Relaxed surfaces of HfCo3B2 (P6/mmm)

Miller indices refer to the conventional cell with roughly a = 4.8 Å, c = 3.0 Å. A slab's termination, or an adsorbate's site, needn't be the most stable one. Unless it was free, the lattice is the bulk crystal's, which may come from another functional.

A (10-10) slab (8 B, 12 Co and 4 Hf atoms), relaxed in r2SCAN with the first 9 atoms held:
24
Lattice="3.0254 0 0 0 4.7915 0 0 0 30.2151" pbc="T T F"
Co 1.513 1.198 12.341
Co 1.513 3.594 12.341
B 0 2.396 13.033
Hf 0 0 14.416
Co 1.513 2.396 14.416
B 0 2.396 15.799
Co 1.513 1.198 16.491
Co 1.513 3.594 16.491
B 0 0 17.182
B 0 2.396 7.851
Co 1.513 1.217 8.195
Co 1.513 3.575 8.195
B 0 0 8.836
Co 1.513 0 10.248
Hf 0 2.396 10.321
B 0 0 11.635
Co 1.513 0 18.563
Hf 0 2.396 18.559
B 0 0 19.933
Co 1.513 1.204 20.643
Co 1.513 3.587 20.643
B 0 2.396 21.498
Hf 0 0 22.509
Co 1.513 2.396 22.771

A (11-21) slab (24 B, 36 Co and 12 Hf atoms), relaxed in r2SCAN with the first 26 atoms held:
72
Lattice="7.7182 0 0 0 8.2991 0 0 0 26.2691" pbc="T T F"
Co 4.442 0 11.256
Co 0.583 4.15 11.256
Hf 1.769 0 12.195
B 5.628 1.383 12.195
Co 3.699 2.075 12.195
Co 7.558 2.075 12.195
B 1.769 2.766 12.195
Hf 5.628 4.15 12.195
B 1.769 5.533 12.195
Co 3.699 6.224 12.195
Co 7.558 6.224 12.195
B 5.628 6.916 12.195
Co 6.814 0 13.135
Co 2.955 4.15 13.135
Hf 4.141 0 14.074
B 0.282 1.383 14.074
Co 2.211 2.075 14.074
Co 6.07 2.075 14.074
B 4.141 2.766 14.074
Hf 0.282 4.15 14.074
B 4.141 5.533 14.074
Co 2.211 6.224 14.074
Co 6.07 6.224 14.074
B 0.282 6.916 14.074
Co 1.468 0 15.013
Co 5.327 4.15 15.013
Co 0.1 0 7.834
B 1.201 1.585 8.326
B 5.052 2.461 8.279
B 5.052 5.838 8.279
B 1.201 6.714 8.326
Hf 4.62 0 8.531
Co 6.891 1.958 8.559
Co 3.104 2.263 8.576
Hf 0.651 4.15 8.567
Co 3.104 6.036 8.576
Co 6.891 6.341 8.559
Co 5.778 4.15 9.133
Co 2.132 0 9.27
B 3.256 1.409 10.317
Co 1.307 2.084 10.283
Co 5.185 2.096 10.308
B 7.084 2.843 10.316
B 7.084 5.456 10.316
Co 1.307 6.215 10.283
Co 5.185 6.203 10.308
B 3.256 6.89 10.317
Hf 7.069 0 10.383
Hf 3.181 4.15 10.413
Hf 6.588 0 15.856
Hf 2.7 4.15 15.886
B 2.685 1.306 15.953
Co 0.743 2.065 15.986
Co 4.584 2.054 15.961
B 6.513 2.74 15.952
B 6.513 5.559 15.952
Co 0.743 6.234 15.986
Co 4.584 6.246 15.961
B 2.685 6.993 15.953
Co 7.637 4.15 16.999
Co 3.991 0 17.136
Hf 1.4 0 17.702
Co 6.665 1.886 17.693
Co 2.878 2.192 17.71
Hf 5.149 4.15 17.738
Co 2.878 6.107 17.71
Co 6.665 6.413 17.693
B 0.85 2.565 17.943
B 0.85 5.735 17.943
B 4.717 1.688 17.99
B 4.717 6.611 17.99
Co 1.951 4.15 18.435

A (20-21) slab (24 B, 36 Co and 12 Hf atoms), relaxed in r2SCAN with the first 26 atoms held:
72
Lattice="4.7915 0 0 0 14.6739 0 0 0 25.2664" pbc="T T F"
Hf 0 4.99 10.922
Hf 2.396 12.327 10.922
B 0 0.93 11.493
B 2.396 8.267 11.493
Co 1.198 2.569 11.778
Co 3.594 2.569 11.778
Co 2.396 6.238 11.778
Co 1.198 9.906 11.778
Co 3.594 9.906 11.778
Co 0 13.575 11.778
B 2.396 4.208 12.063
B 0 11.545 12.063
Hf 2.396 0.148 12.633
Hf 0 7.485 12.633
B 0 3.426 13.204
B 2.396 10.763 13.204
Co 0 1.396 13.489
Co 1.198 5.064 13.489
Co 3.594 5.064 13.489
Co 2.396 8.733 13.489
Co 1.198 12.401 13.489
Co 3.594 12.401 13.489
B 2.396 6.703 13.774
B 0 14.04 13.774
Hf 2.396 2.643 14.344
Hf 0 9.98 14.344
Hf 0 14.492 7.77
B 2.396 3.391 8.085
B 0 10.788 8.092
Co 2.396 1.449 8.408
B 2.396 14.065 8.382
Co 1.198 5.026 8.493
Co 3.594 5.026 8.493
Co 0 8.85 8.466
Co 1.242 12.342 8.464
Co 3.55 12.342 8.464
B 0 6.632 8.652
Hf 0 2.577 9.147
Hf 2.396 9.732 9.238
B 2.396 5.787 9.828
B 0 13.093 9.837
Co 1.199 0.076 10.042
Co 3.593 0.076 10.042
Co 1.197 7.398 10.029
Co 3.594 7.398 10.029
Co 2.396 3.716 10.075
Co 0 11.048 10.063
B 2.396 1.71 10.348
B 0 9.037 10.379
B 0 5.924 14.919
B 2.396 13.27 14.887
Co 1.199 0.235 15.237
Co 3.593 0.235 15.237
Co 0 3.917 15.191
Co 1.197 7.557 15.224
Co 3.594 7.557 15.224
Co 2.396 11.26 15.204
B 0 1.846 15.438
B 2.396 9.215 15.429
Hf 0 12.575 16.029
Hf 2.396 5.056 16.12
B 2.396 1.001 16.614
Co 1.198 2.607 16.773
Co 3.593 2.607 16.773
Co 1.154 9.965 16.803
Co 3.638 9.965 16.803
Co 2.396 13.457 16.8
Co 0 6.185 16.859
B 0 8.242 16.884
B 0 4.242 17.181
B 2.396 11.52 17.174
Hf 2.396 7.815 17.497

A (21-31) slab (32 B, 48 Co and 16 Hf atoms), relaxed in r2SCAN with the first 36 atoms held:
96
Lattice="5.6667 0 0 2.4095 15.2472 0 0 0 26.1393" pbc="T T F"
Co 1.41 2.626 11.213
Co 2.012 6.438 11.213
Hf 4.846 6.438 11.213
Co 2.615 10.25 11.213
Co 3.217 14.062 11.213
Hf 6.05 14.062 11.213
B 1.205 4.612 11.677
B 2.409 12.236 11.677
Co 5.051 3.699 11.909
Co 6.256 11.323 11.909
B 3.23 2.786 12.141
B 4.435 10.41 12.141
Co 2.423 0.96 12.605
Hf 5.256 0.96 12.605
Co 3.025 4.772 12.605
Co 3.628 8.584 12.605
Hf 6.461 8.584 12.605
Co 4.23 12.396 12.605
B 2.82 6.758 13.07
B 4.025 14.382 13.07
Co 0.999 5.845 13.302
Co 2.204 13.469 13.302
B 4.846 4.932 13.534
B 6.05 12.556 13.534
Hf 1.205 3.106 13.998
Co 4.038 3.106 13.998
Co 4.64 6.918 13.998
Hf 2.409 10.73 13.998
Co 5.243 10.73 13.998
Co 5.845 14.542 13.998
B 3.23 1.28 14.462
B 4.435 8.904 14.462
Co 1.41 0.368 14.694
Co 2.615 7.991 14.694
B 6.461 7.078 14.926
B 7.666 14.702 14.926
B 6.934 11.708 7.785
B 5.298 12.127 7.826
Co 1.636 4.703 7.861
Co 3.202 12.389 7.93
B 5.454 4.044 7.986
Co 6.509 13.688 8.406
Co 4.438 2.412 8.472
Co 5.274 6.081 8.544
Co 5.675 10.178 8.456
Hf 1.456 2.07 8.607
Hf 2.682 9.699 8.578
B 3.672 0.466 8.698
B 4.886 8.179 8.674
B 1.474 6.15 9.206
Co 3.236 7.118 9.191
B 2.628 13.745 9.247
Co 4.422 14.66 9.163
Co 5.413 0.414 9.685
Co 6.627 8.071 9.671
Hf 3.258 4.288 9.824
Co 7.293 11.923 9.816
Co 6.103 4.325 9.867
Hf 4.376 11.863 10.043
B 5.233 2.474 10.278
B 6.456 10.091 10.269
Co 3.396 1.504 10.47
Co 4.618 9.166 10.464
B 1.584 0.626 10.728
B 2.795 8.271 10.736
Hf 2.803 5.278 15.347
Co 5.065 1.444 15.382
Co 5.656 5.235 15.363
Co 6.246 9.051 15.353
Hf 4.033 12.896 15.358
Co 6.887 12.879 15.394
B 4.866 3.429 15.814
B 6.082 11.055 15.82
Co 3.034 2.522 16.077
Co 4.249 10.141 16.079
B 2.396 9.249 16.306
B 1.223 1.502 16.417
Hf 4.499 7.384 16.725
Hf 5.672 15.05 16.727
Co 2.733 14.954 16.813
Co 1.052 3.637 16.876
Co 1.512 7.446 16.887
Co 2.247 11.267 16.902
B 6.332 5.571 17.232
B 7.438 13.207 17.343
Co 4.495 4.609 17.354
Co 5.688 12.228 17.371
Hf 4.945 2.107 17.909
B 2.826 3.553 17.898
Hf 6.146 9.728 17.936
B 4.011 11.17 17.855
Co 3.658 13.156 17.938
Co 2.485 5.597 17.986
Co 2.149 1.714 18.112
Co 3.209 9.267 18.07
B 2.762 7.446 18.442

A (10-11) slab (20 B, 30 Co and 10 Hf atoms), relaxed in r2SCAN with the first 18 atoms held:
60
Lattice="5.6667 0 0 1.6152 8.6844 0 0 0 27.2232" pbc="T T F"
B 1.205 3.206 11.982
B 4.846 7.548 11.982
Co 3.025 4.055 12.389
Co 6.666 8.397 12.389
B 1.205 0.562 12.797
B 4.846 4.904 12.797
Co 3.025 0.09 13.612
Co 2.012 2.261 13.612
Hf 4.846 2.261 13.612
Co 0.999 4.432 13.612
Hf 2.82 6.603 13.612
Co 5.653 6.603 13.612
B 2.82 3.959 14.426
B 6.461 8.301 14.426
Co 0.999 0.466 14.834
Co 4.64 4.809 14.834
B 2.82 1.316 15.241
B 6.461 5.658 15.241
Co 3.749 7.032 7.774
B 5.388 7.955 7.962
B 1.794 3.397 8.152
Hf 1.549 0.715 8.734
Co 2.387 5.12 8.735
Hf 5.165 5.06 8.738
Co 1.422 7.254 8.723
Co 4.496 0.834 8.883
Co 3.514 2.903 8.879
B 5.454 2.537 9.31
B 3.235 6.807 9.573
Co 5.056 7.642 9.949
Co 1.464 3.325 10.037
B 3.273 4.228 10.344
B 6.924 8.467 10.333
Co 0.387 1.505 11.129
Co 5.048 3.674 11.121
Hf 1.196 5.859 11.145
Hf 3.204 1.477 11.194
Co 4.063 5.859 11.186
Co 3.04 8.029 11.19
Hf 0.821 3.045 16.029
Co 2.6 5.176 16.033
Co 1.577 7.346 16.037
Co 4.643 0.847 16.103
Co 3.638 3.016 16.095
Hf 4.444 7.347 16.078
B 0.752 0.293 16.879
B 4.382 4.739 16.891
Co 2.56 1.196 17.186
Co 6.25 5.564 17.275
B 2.405 6.398 17.65
B 4.237 1.984 17.913
Co 0.51 1.618 18.344
Co 5.195 3.687 18.34
Hf 2.475 3.806 18.489
Co 4.218 5.952 18.5
Co 3.253 8.086 18.489
Hf 6.142 8.146 18.485
B 2.23 1.124 19.071
B 5.918 5.251 19.261
Co 1.891 6.174 19.449

A (11-20) slab (10 B, 15 Co and 5 Hf atoms), relaxed in r2SCAN:
30
Lattice="3.0254 0 0 0 8.2991 0 0 0 26.9787" pbc="T T F"
Co 1.513 6.46 7.611
B 0 5.585 8.517
Co 1.513 4.125 8.739
B 0 2.861 8.947
Hf 0 8.177 8.874
Co 1.513 2.011 9.799
Co 1.513 6.179 9.917
B 0 1.359 11.1
Hf 0 4.172 11.132
B 0 6.866 11.11
Co 1.513 8.276 11.113
Co 1.513 2.071 12.266
Co 1.513 6.204 12.302
B 0 2.759 13.489
Co 1.513 4.131 13.489
B 0 5.52 13.489
Hf 0 8.286 13.489
Co 1.513 2.071 14.713
Co 1.513 6.204 14.677
Hf 0 4.172 15.846
B 0 1.359 15.879
B 0 6.866 15.869
Co 1.513 8.276 15.866
Co 1.513 6.179 17.061
Co 1.513 2.011 17.18
B 0 2.861 18.031
Hf 0 8.177 18.105
Co 1.513 4.125 18.24
B 0 5.585 18.462
Co 1.513 6.46 19.368

A (30-31) slab (36 B, 54 Co and 18 Hf atoms), relaxed in r2SCAN with the first 38 atoms held:
108
Lattice="9.583 0 0 2.3957 9.9798 0 0 0 26.3216" pbc="T T F"
Co 2.396 9.63 11.274
Co 7.187 9.63 11.274
Hf 2.396 1.026 11.903
Hf 7.187 1.026 11.903
B 4.791 4.353 11.903
B 9.583 4.353 11.903
Co 3.594 6.016 11.903
Co 5.989 6.016 11.903
Co 8.385 6.016 11.903
Co 10.781 6.016 11.903
B 2.396 7.679 11.903
B 7.187 7.679 11.903
Co 4.791 2.402 12.532
Co 9.583 2.402 12.532
B 4.791 0.451 13.161
B 9.583 0.451 13.161
Hf 2.396 3.778 13.161
Hf 7.187 3.778 13.161
B 4.791 7.104 13.161
B 9.583 7.104 13.161
Co 3.594 8.767 13.161
Co 5.989 8.767 13.161
Co 8.385 8.767 13.161
Co 10.781 8.767 13.161
Co 4.791 5.153 13.79
Co 9.583 5.153 13.79
Co 1.198 1.539 14.419
Co 3.594 1.539 14.419
Co 5.989 1.539 14.419
Co 8.385 1.539 14.419
B 4.791 3.202 14.419
B 9.583 3.202 14.419
Hf 2.396 6.529 14.419
Hf 7.187 6.529 14.419
B 4.791 9.856 14.419
B 9.583 9.856 14.419
Co 4.791 7.905 15.048
Co 9.583 7.905 15.048
Co 2.412 1.471 7.533
B 2.762 6.199 8.084
B 7.196 6.229 8.13
B 4.809 9.52 8.103
Co 10.798 7.524 8.161
Co 3.614 7.949 8.31
Co 6.027 7.903 8.264
Co 8.463 7.867 8.325
Hf 4.744 2.594 8.372
Hf 9.664 2.599 8.351
B 9.953 9.219 8.506
Co 2.397 4.397 8.736
Co 7.166 4.364 8.778
B 7.178 2.373 9.112
B 2.395 2.356 9.201
B 11.688 8.984 9.171
Hf 4.849 5.573 9.317
Co 1.178 0.472 9.355
Co 3.583 0.527 9.399
Co 6.065 0.544 9.38
Hf 9.496 5.504 9.413
B 7.208 8.919 9.402
Co 8.328 0.748 9.467
Co 2.399 6.883 10.04
Co 7.187 6.868 10.048
Co 5.984 3.232 10.607
Co 8.388 3.215 10.591
Co 1.204 3.293 10.616
Co 3.599 3.275 10.608
B 2.409 4.959 10.624
B 4.796 1.583 10.669
B 9.656 1.608 10.692
B 7.184 4.91 10.662
Hf 4.796 8.242 10.665
Hf 9.578 8.191 10.746
B 4.718 5.947 15.629
Hf 7.193 9.344 15.576
B 2.382 2.596 15.697
B 7.19 2.645 15.66
Co 1.192 4.28 15.714
Co 3.587 4.262 15.706
Co 5.987 4.341 15.73
Co 8.391 4.323 15.714
B 9.578 5.972 15.653
Hf 2.392 9.293 15.656
Co 2.392 0.672 16.281
Co 7.188 0.687 16.273
Hf 4.878 2.051 16.909
Co 6.047 6.807 16.854
Co 8.31 7.011 16.941
Co 10.791 7.028 16.923
B 9.562 8.616 16.919
Hf 9.525 1.982 17.005
Co 3.614 7.083 16.967
B 2.397 5.199 17.12
B 7.196 5.182 17.21
B 5.082 8.551 17.151
Co 7.208 3.191 17.544
Co 2.394 3.158 17.585
B 6.817 8.315 17.815
Hf 9.63 4.962 17.949
Hf 4.711 4.956 17.971
Co 3.573 9.586 18.012
Co 8.307 9.668 17.997
Co 10.743 9.632 18.057
Co 3.576 0.032 18.161
B 7.178 1.326 18.191
B 2.03 1.356 18.238
B 2.379 8.015 18.218
Co 2.379 6.084 18.788

A (21-30) slab (28 B, 42 Co and 14 Hf atoms), relaxed in r2SCAN with the first 32 atoms held:
84
Lattice="3.0254 0 0 0 25.3542 0 0 0 25.9787" pbc="T T F"
B 0 6.339 11.16
B 0 19.016 11.16
Co 1.513 4.98 11.421
Co 1.513 11.319 11.421
Co 1.513 17.657 11.421
Co 1.513 23.996 11.421
B 0 3.622 11.682
B 0 16.299 11.682
Hf 0 0.906 12.205
Co 1.513 7.244 12.205
Hf 0 13.583 12.205
Co 1.513 19.921 12.205
B 0 10.866 12.728
B 0 23.543 12.728
Co 1.513 3.169 12.989
Co 1.513 9.508 12.989
Co 1.513 15.846 12.989
Co 1.513 22.185 12.989
B 0 8.15 13.251
B 0 20.827 13.251
Hf 0 5.433 13.774
Co 1.513 11.772 13.774
Hf 0 18.11 13.774
Co 1.513 24.449 13.774
B 0 2.717 14.296
B 0 15.394 14.296
Co 1.513 1.358 14.558
Co 1.513 7.697 14.558
Co 1.513 14.035 14.558
Co 1.513 20.374 14.558
B 0 0 14.819
B 0 12.677 14.819
Co 1.513 6.01 7.608
Hf 0 0.183 7.79
Co 1.513 2.303 8.221
Co 1.513 8.483 8.231
B 0 7.038 8.349
B 0 9.723 8.317
Co 1.513 15.198 8.336
B 0 22.647 8.276
Co 1.513 21.335 8.43
B 0 20.046 8.781
Co 1.513 23.65 8.931
Co 1.513 10.731 9.081
Hf 0 4.555 9.2
Hf 0 17.114 9.25
B 0 14.501 9.435
B 0 1.977 9.479
Co 1.513 19.39 9.763
Co 1.513 0.508 9.865
Co 1.513 6.791 9.85
Co 1.513 13.132 9.857
B 0 11.793 10.057
B 0 24.488 10.145
Co 1.513 2.726 10.649
Hf 0 9.028 10.684
Co 1.513 15.367 10.668
Hf 0 21.756 10.724
Hf 0 9.915 15.244
Co 1.513 3.632 15.312
Co 1.513 16.304 15.333
Hf 0 22.694 15.305
B 0 19.929 15.833
B 0 7.162 15.909
Co 1.513 5.835 16.125
Co 1.513 18.562 16.111
Co 1.513 24.883 16.12
Co 1.513 12.324 16.23
B 0 17.114 16.479
B 0 4.445 16.568
Hf 0 14.556 16.741
Hf 0 1.805 16.761
Co 1.513 8.18 16.912
Co 1.513 20.817 17.022
B 0 11.64 17.222
B 0 9.189 17.623
Co 1.513 10.44 17.637
B 0 24.633 17.61
Co 1.513 3.768 17.671
Co 1.513 16.759 17.723
B 0 21.847 17.702
Co 1.513 23.127 17.695
Hf 0 18.879 18.182
Co 1.513 0.294 18.342

A (11-22) slab (18 B, 27 Co and 9 Hf atoms), relaxed in r2SCAN:
54
Lattice="5.6667 0 0 0 8.2991 0 0 0 26.5116" pbc="T T F"
Co 1.851 6.101 7.469
Hf 3.551 4.207 8.237
B 3.448 6.697 8.326
B 3.51 1.705 8.445
Co 0.909 4.123 8.449
Co 5.491 2.144 8.935
Co 5.48 6.183 8.88
Co 4.283 0.019 9.121
B 1.922 2.526 9.141
Hf 1.526 8.276 9.272
B 1.792 5.668 9.361
Co 3.542 6.251 10.249
Co 3.549 2.066 10.31
B 5.267 0.999 10.657
Co 2.409 4.147 10.706
B 5.254 7.304 10.662
Hf 5.203 4.187 10.755
Co 1.308 2.064 11.153
Co 1.321 6.259 11.217
Hf 3.172 0 11.981
Co 0.494 0.018 12.144
B 3.046 2.71 12.123
B 3.094 5.581 12.076
Co 4.987 2.091 12.474
Co 4.989 6.243 12.499
B 1.205 1.572 13.256
Hf 1.205 4.174 13.256
Co 4.038 4.162 13.256
B 1.205 6.789 13.256
Co 3.089 2.091 14.038
Co 3.088 6.243 14.013
Co 1.916 0.018 14.368
B 5.03 2.71 14.388
B 4.982 5.581 14.436
Hf 4.904 0 14.531
Co 1.089 6.259 15.294
Co 1.101 2.064 15.359
Co 0 4.147 15.805
Hf 2.873 4.187 15.757
B 2.822 7.304 15.85
B 2.81 0.999 15.854
Co 4.527 2.066 16.202
Co 4.534 6.251 16.263
B 0.618 5.668 17.151
Hf 0.883 8.276 17.24
Co 3.793 0.019 17.39
B 0.488 2.526 17.37
Co 2.585 2.144 17.577
Co 2.596 6.183 17.632
B 4.567 1.705 18.067
Co 1.5 4.123 18.063
B 4.628 6.697 18.186
Hf 4.525 4.207 18.275
Co 0.559 6.101 19.043

A (10-10) slab (24 B, 36 Co and 12 Hf atoms), relaxed in r2SCAN with the first 27 atoms held:
72
Lattice="4.7915 0 0 0 9.0762 0 0 0 30.2151" pbc="T T F"
Co 1.198 1.513 12.341
Co 3.594 1.513 12.341
Co 1.198 4.538 12.341
Co 3.594 4.538 12.341
Co 1.198 7.564 12.341
Co 3.594 7.564 12.341
B 2.396 0 13.033
B 2.396 3.025 13.033
B 2.396 6.051 13.033
Hf 0 0 14.416
Co 2.396 1.513 14.416
Hf 0 3.025 14.416
Co 2.396 4.538 14.416
Hf 0 6.051 14.416
Co 2.396 7.564 14.416
B 2.396 0 15.799
B 2.396 3.025 15.799
B 2.396 6.051 15.799
Co 1.198 1.513 16.491
Co 3.594 1.513 16.491
Co 1.198 4.538 16.491
Co 3.594 4.538 16.491
Co 1.198 7.564 16.491
Co 3.594 7.564 16.491
B 0 0 17.182
B 0 3.025 17.182
B 0 6.051 17.182
B 2.396 0 7.721
B 2.008 2.977 7.941
B 2.784 6.099 7.941
Co 1.072 1.228 8.161
Co 3.54 4.264 8.243
Co 1.251 4.812 8.243
Co 3.719 7.848 8.161
Co 3.459 1.585 8.262
Co 1.332 7.491 8.262
B 0.308 3.042 8.531
B 4.483 6.034 8.531
B 0 0 9.281
Co 4.771 1.756 10.231
Co 0 4.538 10.243
Co 0.021 7.32 10.231
Hf 2.396 0 10.289
Hf 2.374 3.041 10.388
Hf 2.418 6.035 10.388
B 0 0 11.31
B 4.788 3.067 11.668
B 0.004 6.009 11.668
Hf 2.396 0 18.559
Co 0 1.512 18.564
Hf 2.396 3.025 18.56
Co 0 4.538 18.563
Hf 2.396 6.051 18.56
Co 0 7.564 18.564
B 0 0 19.934
B 0 3.025 19.933
B 0 6.051 19.933
Co 1.204 1.513 20.644
Co 3.587 1.513 20.644
Co 1.204 4.538 20.643
Co 3.587 4.538 20.643
Co 1.205 7.564 20.644
Co 3.587 7.563 20.644
B 2.396 0 21.499
B 2.396 3.025 21.498
B 2.396 6.051 21.498
Hf 0 0 22.51
Hf 0 3.025 22.509
Hf 0 6.051 22.509
Co 2.396 1.513 22.772
Co 2.396 4.538 22.771
Co 2.395 7.563 22.772
